Relaxed point defects in IrSi64 (R-3m)

Each is one defect in a periodic cell, named by the atoms that it adds and removes. Nearby atoms may have rearranged, and its site needn't be the most stable one. Unless it was free, the lattice is the bulk crystal's, which may come from another functional.

P in place of one Ir atom (PSi64), relaxed in r2SCAN:
65
Lattice="-7.7136 4.4535 6.3206 -7.7136 -4.4535 -6.3206 0 -8.9069 6.3206" pbc="T T T"
Si -7.714 -6.704 -3.521
Si -9.662 -3.328 -3.521
Si -5.765 -3.328 -3.521
Si -7.714 -4.453 -2.794
Si -7.714 -11.032 -0.453
Si -13.411 -1.164 -0.453
Si -2.017 -1.164 -0.453
Si -9.652 -7.785 -0.393
Si -5.775 -7.785 -0.393
Si -11.568 -4.466 -0.393
Si -7.714 -4.453 -0.423
Si -3.859 -4.466 -0.393
Si -9.63 -1.109 -0.393
Si -5.798 -1.109 -0.393
P 0 0 0
Si -7.714 -8.846 0.432
Si -9.634 -5.562 0.391
Si -5.793 -5.562 0.391
Si -11.518 -2.257 0.432
Si -3.91 -2.257 0.432
Si -7.714 -2.236 0.391
Si -11.561 -8.906 2.752
Si -7.714 -8.902 2.79
Si -3.867 -8.906 2.752
Si -13.493 -5.559 2.752
Si -9.636 -5.563 2.756
Si -5.791 -5.563 2.756
Si -1.934 -5.559 2.752
Si -11.566 -2.229 2.79
Si -7.714 -2.234 2.756
Si -3.861 -2.229 2.79
Si -9.646 1.104 2.752
Si -5.781 1.104 2.752
Si -11.566 -6.678 3.531
Si -3.861 -6.678 3.531
Si -7.714 -0.005 3.531
Si -9.646 -10.011 3.569
Si -5.781 -10.011 3.569
Si -7.714 -6.673 3.564
Si -13.493 -3.348 3.569
Si -9.636 -3.344 3.564
Si -5.791 -3.344 3.564
Si -1.934 -3.348 3.569
Si -11.561 -0.001 3.569
Si -3.867 -0.001 3.569
Si -7.714 -6.671 5.929
Si -11.518 -6.65 5.889
Si -3.91 -6.65 5.889
Si -9.634 -3.345 5.929
Si -5.793 -3.345 5.929
Si -7.714 -0.061 5.889
Si -9.63 -7.798 6.713
Si -5.798 -7.798 6.713
Si -7.714 -4.453 6.744
Si -11.568 -4.441 6.713
Si -3.859 -4.441 6.713
Si -9.652 -1.122 6.713
Si -5.775 -1.122 6.713
Si -13.411 -7.743 6.774
Si -2.017 -7.743 6.774
Si -7.714 2.125 6.774
Si -7.714 -4.453 9.114
Si -9.662 -5.579 9.842
Si -5.765 -5.579 9.842
Si -7.714 -2.203 9.842

P in place of one Si atom (IrPSi63), relaxed in r2SCAN:
65
Lattice="-7.7136 4.4535 6.3206 -7.7136 -4.4535 -6.3206 0 -8.9069 6.3206" pbc="T T T"
Si -7.743 -6.707 -3.509
Si -9.644 -3.33 -3.539
Si -5.771 -3.317 -3.533
Si -7.709 -4.455 -2.787
P -13.133 -0.942 -0.549
Si -7.747 -11.053 -0.434
Si -9.637 -7.796 -0.372
Si -5.786 -7.791 -0.383
Si -11.576 -4.479 -0.389
Si -7.712 -4.449 -0.416
Si -3.86 -4.444 -0.385
Si -2.054 -1.177 -0.42
Si -9.662 -1.118 -0.382
Si -5.822 -1.099 -0.366
Si -9.631 -5.561 0.398
Si -5.791 -5.561 0.396
Si -11.567 -2.267 0.423
Si -7.737 -2.232 0.399
Si -7.707 -8.888 0.45
Si -3.932 -2.232 0.454
Si -11.519 -8.89 2.712
Si -3.861 -8.906 2.744
Si -1.939 -5.551 2.742
Si -7.705 -8.902 2.81
Si -13.498 -5.558 2.752
Si -9.635 -5.55 2.762
Si -5.79 -5.563 2.764
Si -11.601 -2.212 2.792
Si -7.719 -2.221 2.763
Si -3.867 -2.231 2.811
Si -9.648 1.111 2.751
Si -5.769 1.117 2.774
Si -11.565 -6.671 3.527
Si -3.855 -6.684 3.532
Si -7.712 0.012 3.54
Si -9.638 -10.019 3.576
Si -5.774 -10.007 3.589
Si -7.715 -6.666 3.578
Si -1.942 -3.353 3.599
Si -13.518 -3.346 3.576
Si -9.649 -3.326 3.563
Si -5.803 -3.344 3.576
Si -11.57 0.017 3.574
Si -3.851 0.002 3.572
Si -7.714 -6.667 5.947
Si -3.837 -6.706 5.893
Si -11.543 -6.642 5.888
Si -5.788 -3.369 5.941
Si -9.632 -3.325 5.939
Si -7.688 -0.026 5.897
Ir -7.528 4.269 6.077
Si -9.648 -7.793 6.71
Si -5.778 -7.776 6.724
Si -1.926 -7.79 6.75
Si -3.839 -4.477 6.687
Si -11.563 -4.434 6.705
Si -9.635 -1.095 6.704
Si -5.78 -1.142 6.712
Si -13.44 -7.686 6.75
Si -7.717 -4.454 6.774
Si -7.92 2.096 6.807
Si -7.703 -4.452 9.176
Si -5.697 -5.549 9.832
Si -9.669 -5.583 9.868
Si -7.727 -2.185 9.857

One interstitial H atom (HIrSi64), relaxed in r2SCAN with the lattice free:
66
Lattice="-7.7124 4.4394 6.3241 -7.7199 -4.4595 -6.3192 -0.0136 -8.9276 6.3418" pbc="T T T"
Si -9.669 -3.328 -3.523
Si -5.79 -3.32 -3.507
Si -7.762 -6.721 -3.422
Si -7.735 -4.454 -2.763
Si -13.215 -0.98 -0.522
Si -2.135 -1.02 -0.511
Si -7.739 -11.109 -0.424
Si -9.665 -7.805 -0.361
Si -5.805 -7.822 -0.37
Si -11.602 -4.462 -0.382
Si -3.893 -4.487 -0.385
Si -7.737 -4.45 -0.395
Si -9.59 -1.106 -0.387
Si -5.749 -1.11 -0.372
Si -7.741 -8.918 0.445
Si -9.665 -5.568 0.406
Si -5.827 -5.587 0.406
Si -3.851 -2.279 0.444
Si -11.492 -2.234 0.422
Si -7.679 -2.227 0.406
H -13.749 -2.793 0.665
Si -11.561 -8.917 2.728
Si -3.906 -8.914 2.728
Si -13.528 -5.568 2.748
Si -9.668 1.111 2.747
Si -7.731 -8.925 2.81
Si -9.662 -5.572 2.773
Si -5.812 -5.57 2.773
Si -1.959 -5.569 2.762
Si -11.6 -2.231 2.791
Si -7.731 -2.222 2.771
Si -3.87 -2.228 2.805
Si -5.787 1.112 2.764
Si -11.601 -6.695 3.531
Si -3.881 -6.696 3.544
Si -7.738 0.011 3.549
Si -9.662 -10.031 3.593
Si -5.796 -10.026 3.608
Si -7.735 -6.688 3.58
Si -13.52 -3.367 3.606
Si -1.969 -3.364 3.613
Si -9.661 -3.344 3.567
Si -5.81 -3.343 3.573
Si -11.579 -0.005 3.577
Si -3.868 0.007 3.577
Si -11.59 -6.699 5.895
Si -3.871 -6.675 5.908
Si -9.661 -3.381 5.933
Si -5.804 -3.352 5.939
Si -7.797 -0.072 5.909
Si -7.724 -6.693 5.95
Ir -7.669 4.178 6.122
Si -9.663 -7.808 6.724
Si -5.785 -7.807 6.74
Si -11.593 -4.486 6.704
Si -7.725 -4.469 6.745
Si -3.868 -4.457 6.701
Si -9.696 -1.17 6.722
Si -5.83 -1.124 6.701
Si -1.989 -7.784 6.787
Si -13.496 -7.731 6.811
Si -7.522 2.023 6.916
Si -7.734 -4.467 9.125
Si -9.708 -5.58 9.826
Si -5.754 -5.568 9.817
Si -7.73 -2.22 9.861

One interstitial He atom (HeIrSi64), relaxed in r2SCAN with the lattice free:
66
Lattice="-7.7338 4.4651 6.3391 -7.7121 -4.4525 -6.3214 0 -8.9051 6.3214" pbc="T T T"
Ir -7.747 -4.435 -6.079
Si -7.735 -6.715 -3.535
Si -9.7 -3.308 -3.481
Si -5.766 -3.305 -3.535
Si -7.726 -4.447 -2.832
Si -7.647 -11.044 -0.465
Si -1.974 -1.218 -0.465
Si -9.668 -7.78 -0.386
Si -5.807 -7.797 -0.396
Si -11.595 -4.428 -0.38
Si -7.724 -4.448 -0.446
Si -3.866 -4.434 -0.396
Si -13.498 -1.115 -0.448
Si -9.677 -1.107 -0.38
Si -5.811 -1.099 -0.386
Si -7.747 -8.889 0.426
Si -5.803 -5.557 0.368
Si -9.653 -5.543 0.377
Si -11.619 -2.2 0.433
Si -7.741 -2.23 0.377
Si -3.89 -2.209 0.426
Si -11.587 -8.901 2.742
Si -3.878 -8.916 2.725
Si -13.504 -5.531 2.729
Si -9.655 -5.548 2.744
Si -5.82 -5.548 2.732
Si -1.933 -5.546 2.725
Si -7.737 -2.227 2.744
Si -9.677 1.098 2.729
Si -5.799 1.123 2.742
Si -7.733 -8.903 2.787
Si -11.609 -2.205 2.795
Si -3.871 -2.213 2.787
Si -11.589 -6.668 3.509
Si -3.893 -6.66 3.491
Si -7.734 0.008 3.509
Si -9.674 -9.989 3.59
Si -5.794 -9.998 3.577
Si -7.735 -6.666 3.553
Si -13.528 -3.332 3.583
Si -9.669 -3.325 3.56
Si -5.809 -3.331 3.553
Si -1.953 -3.345 3.577
Si -11.594 0.02 3.583
Si -3.901 0.01 3.59
He -1.913 -7.804 4.39
Si -11.54 -6.66 5.865
Si -7.726 -6.658 5.92
Si -3.895 -6.659 5.873
Si -9.67 -3.325 5.929
Si -5.811 -3.342 5.92
Si -7.717 -0.038 5.865
Si -9.646 -7.789 6.696
Si -5.803 -7.779 6.705
Si -11.608 -4.443 6.705
Si -7.742 -4.438 6.731
Si -3.88 -4.447 6.705
Si -9.671 -1.088 6.705
Si -5.792 -1.113 6.696
Si -13.427 -7.662 6.779
Si -2.05 -7.725 6.84
Si -7.792 2.097 6.779
Si -7.734 -4.443 9.098
Si -9.687 -5.607 9.833
Si -7.702 -2.169 9.833
Si -5.794 -5.563 9.851

One interstitial F atom (FIrSi64), relaxed in r2SCAN with the lattice free:
66
Lattice="-7.7295 4.459 6.3218 -7.7521 -4.4428 -6.361 0.0253 -8.9085 6.3462" pbc="T T T"
Si -5.804 -3.337 -3.567
Si -7.69 -6.716 -3.486
Si -9.697 -3.299 -3.526
Si -7.746 -4.451 -2.81
Si -2.084 -1.368 -0.686
Si -7.742 -11.113 -0.485
Si -13.464 -1.084 -0.53
Si -9.668 -7.82 -0.45
Si -5.804 -7.803 -0.396
Si -11.604 -4.458 -0.427
Si -7.745 -4.466 -0.434
Si -3.9 -4.441 -0.392
Si -9.706 -1.116 -0.408
Si -5.907 -1.101 -0.432
Ir -0.269 -0.267 0.128
Si -7.729 -8.914 0.391
Si -9.671 -5.583 0.354
Si -5.815 -5.574 0.374
Si -11.616 -2.233 0.402
Si -7.791 -2.245 0.369
Si -4.015 -2.182 0.399
Si -11.596 -8.92 2.695
Si -3.933 -8.88 2.664
Si -13.523 -5.569 2.717
Si -9.67 -5.567 2.729
Si -5.805 -5.561 2.741
Si -1.927 -5.578 2.737
Si -7.731 -2.225 2.736
Si -9.683 1.119 2.692
Si -5.803 1.099 2.726
Si -7.754 -8.913 2.761
Si -11.614 -2.215 2.77
Si -3.865 -2.208 2.757
Si -5.814 -10.013 3.545
Si -11.604 -6.696 3.504
Si -7.736 -6.675 3.536
Si -3.869 -6.684 3.512
Si -1.93 -3.357 3.538
Si -9.666 -3.335 3.53
Si -5.792 -3.337 3.536
Si -7.73 0 3.525
Si -9.687 -9.998 3.587
Si -13.507 -3.369 3.588
Si -11.603 0.016 3.55
Si -3.876 0.009 3.567
F -9.454 1.464 5.377
Si -3.886 -6.754 5.88
Si -11.605 -6.687 5.872
Si -7.755 -6.674 5.907
Si -5.761 -3.401 5.901
Si -9.664 -3.343 5.902
Si -7.65 -0.105 5.915
Si -13.514 -7.78 6.74
Si -9.681 -7.806 6.693
Si -5.836 -7.799 6.706
Si -11.614 -4.454 6.652
Si -3.832 -4.519 6.688
Si -7.723 -4.449 6.695
Si -5.734 -1.196 6.715
Si -9.667 -1.12 6.7
Si -1.93 -7.612 6.851
Si -7.372 2.016 6.903
Si -7.728 -4.442 9.062
Si -9.737 -5.504 9.678
Si -5.781 -5.576 9.824
Si -7.716 -2.213 9.842

One interstitial O atom (IrOSi64), relaxed in r2SCAN with the lattice free:
66
Lattice="-7.7138 4.4555 6.3837 -7.7137 -4.4555 -6.3837 0 -8.8927 6.3709" pbc="T T T"
Ir -7.726 -4.45 -6.185
Si -7.726 -6.771 -3.723
Si -9.72 -3.27 -3.664
Si -5.733 -3.27 -3.664
Si -7.726 -4.459 -3.331
O -7.726 -4.603 -1.693
Si -7.726 -11.007 -0.491
Si -13.476 -1.185 -0.487
Si -1.977 -1.185 -0.487
Si -9.643 -7.756 -0.395
Si -5.809 -7.756 -0.395
Si -11.568 -4.419 -0.391
Si -3.884 -4.419 -0.391
Si -9.65 -1.115 -0.385
Si -5.802 -1.115 -0.385
Si -7.726 -4.464 -0.092
Si -7.726 -8.857 0.44
Si -11.581 -2.198 0.441
Si -3.871 -2.198 0.441
Si -9.696 -5.563 0.509
Si -5.756 -5.563 0.509
Si -7.726 -2.193 0.47
Si -11.565 -8.898 2.749
Si -3.887 -8.898 2.749
Si -7.726 -8.883 2.813
Si -9.675 -5.556 2.847
Si -5.777 -5.556 2.848
Si -13.51 -5.524 2.755
Si -1.942 -5.524 2.755
Si -11.594 -2.201 2.814
Si -7.726 -2.215 2.818
Si -3.858 -2.201 2.814
Si -9.673 1.111 2.762
Si -5.779 1.111 2.762
Si -11.605 -6.674 3.55
Si -3.848 -6.674 3.55
Si -7.726 0.013 3.536
Si -9.654 -9.991 3.611
Si -5.798 -9.991 3.611
Si -7.726 -6.659 3.622
Si -13.522 -3.314 3.604
Si -9.665 -3.317 3.618
Si -5.787 -3.317 3.618
Si -1.93 -3.314 3.604
Si -11.594 0.025 3.611
Si -3.859 0.025 3.611
Si -11.542 -6.657 5.89
Si -3.91 -6.657 5.89
Si -7.726 -0.084 5.873
Si -7.726 -6.655 5.994
Si -9.664 -3.327 5.991
Si -5.788 -3.327 5.991
Si -7.726 2.053 6.723
Si -9.654 -7.783 6.762
Si -5.798 -7.783 6.762
Si -13.425 -7.643 6.767
Si -2.027 -7.643 6.767
Si -11.604 -4.444 6.756
Si -7.726 -4.427 6.8
Si -3.848 -4.444 6.757
Si -9.673 -1.092 6.763
Si -5.779 -1.092 6.763
Si -7.726 -4.425 9.18
Si -9.677 -5.558 9.918
Si -5.776 -5.558 9.918
Si -7.726 -2.169 9.923

One interstitial B atom (BIrSi64), relaxed in r2SCAN with the lattice free:
66
Lattice="-7.7135 4.4696 6.2997 -7.7139 -4.4493 -6.3138 0.0175 -8.9137 6.3033" pbc="T T T"
Si -7.653 -6.718 -3.561
Si -5.727 -3.368 -3.558
Si -9.59 -3.375 -3.51
Si -7.646 -4.491 -2.773
Si -7.578 -11.123 -0.381
Si -9.586 -7.795 -0.413
Si -5.738 -7.786 -0.444
Si -11.524 -4.466 -0.402
Si -7.647 -4.456 -0.41
Si -3.774 -4.497 -0.408
Si -13.515 -1.105 -0.433
Si -9.599 -1.125 -0.419
Si -5.64 -1.112 -0.429
B -1.804 -1.511 -0.142
Si -7.652 -8.892 0.37
Si -9.577 -5.568 0.371
Si -5.721 -5.572 0.379
Si -3.661 -2.274 0.394
Si -11.553 -2.231 0.363
Si -7.634 -2.224 0.358
Si -11.481 -8.924 2.727
Si -7.661 -8.939 2.733
Si -3.837 -8.929 2.666
Si -9.574 -5.583 2.733
Si -5.725 -5.595 2.742
Si -1.867 -5.599 2.745
Si -11.523 -2.254 2.725
Si -7.647 -2.243 2.719
Si -9.59 1.039 2.732
Si -5.727 1.086 2.742
Si -13.438 -5.616 2.757
Si -3.774 -2.259 2.757
Si -9.574 -10.049 3.53
Si -5.735 -10.047 3.503
Si -11.493 -6.708 3.529
Si -7.654 -6.71 3.53
Si -3.791 -6.705 3.527
Si -13.449 -3.37 3.506
Si -9.577 -3.351 3.507
Si -5.721 -3.36 3.508
Si -1.859 -3.376 3.548
Si -11.525 -0.034 3.532
Si -7.646 -0.027 3.539
Si -3.812 -0.037 3.55
Si -3.149 -9.168 5.267
Si -11.481 -6.691 5.886
Si -7.661 -6.701 5.898
Si -3.837 -6.635 5.91
Si -9.586 -3.354 5.867
Si -5.738 -3.321 5.869
Si -7.654 -0.026 5.901
Si -7.652 -4.458 6.641
Si -11.535 -4.445 6.609
Si -13.39 -7.797 6.69
Si -9.574 -7.822 6.678
Si -5.735 -7.796 6.686
Si -3.822 -4.408 6.682
Si -9.573 -1.146 6.681
Si -5.736 -1.124 6.703
Si -7.753 2.191 6.697
Si -1.88 -7.613 6.792
Si -7.577 -4.493 8.994
Si -9.592 -5.616 9.592
Si -5.676 -5.602 9.816
Si -7.678 -2.267 9.849
Ir -8.52 -4.442 11.387
